Relaxed surfaces of Zr2GaC (P63/mmc)

Miller indices refer to the conventional cell with roughly a = 3.3 Å, c = 14.3 Å. A slab's termination, or an adsorbate's site, needn't be the most stable one. Unless it was free, the lattice is the bulk crystal's, which may come from another functional.

A (0001) slab with H added as an adsorbate (C6Ga6HZr12), relaxed in r2SCAN with the first 15 atoms held:
25
Lattice="0 5.7718 0 -4.9985 2.8859 0 0 0 26.8771" pbc="T T F"
Ga -1.666 0.962 6.315
Ga -3.332 3.848 6.315
Ga 0 3.848 6.315
Zr -3.332 1.924 8.499
Zr 0 1.924 8.499
Zr -1.666 4.81 8.499
C 0 0 9.788
C -1.666 2.886 9.788
C -3.332 5.772 9.788
Zr -1.666 0.962 11.052
Zr -3.332 3.848 11.052
Zr 0 3.848 11.052
Ga -3.332 1.924 13.325
Ga 0 1.924 13.325
Ga -1.666 4.81 13.325
Zr -1.666 0.962 15.571
Zr -3.333 3.848 15.593
Zr 0 3.848 15.593
C -0.014 0.008 16.86
C -1.667 2.87 16.86
C -3.319 5.78 16.86
Zr -3.304 1.907 18.094
Zr -0.029 1.907 18.094
Zr -1.667 4.843 18.094
H -1.667 0.962 19.1

A (0001) slab with H added as an adsorbate (C6Ga6HZr12), relaxed in r2SCAN with the first 15 atoms held:
25
Lattice="0 5.7718 0 -4.9985 2.8859 0 0 0 26.8771" pbc="T T F"
Ga -1.666 0.962 6.315
Ga -3.332 3.848 6.315
Ga 0 3.848 6.315
Zr -3.332 1.924 8.499
Zr 0 1.924 8.499
Zr -1.666 4.81 8.499
C 0 0 9.788
C -1.666 2.886 9.788
C -3.332 5.772 9.788
Zr -1.666 0.962 11.052
Zr -3.332 3.848 11.052
Zr 0 3.848 11.052
Ga -3.332 1.924 13.325
Ga 0 1.924 13.325
Ga -1.666 4.81 13.325
Zr -1.683 0.972 15.594
Zr 0 3.829 15.594
Zr -3.316 3.857 15.594
C 0 0 16.777
C -1.666 2.886 16.885
C -3.333 5.772 16.885
Zr 0 1.862 18.114
Zr -3.387 1.955 18.114
Zr -1.612 4.841 18.114
H 0 0 19.283
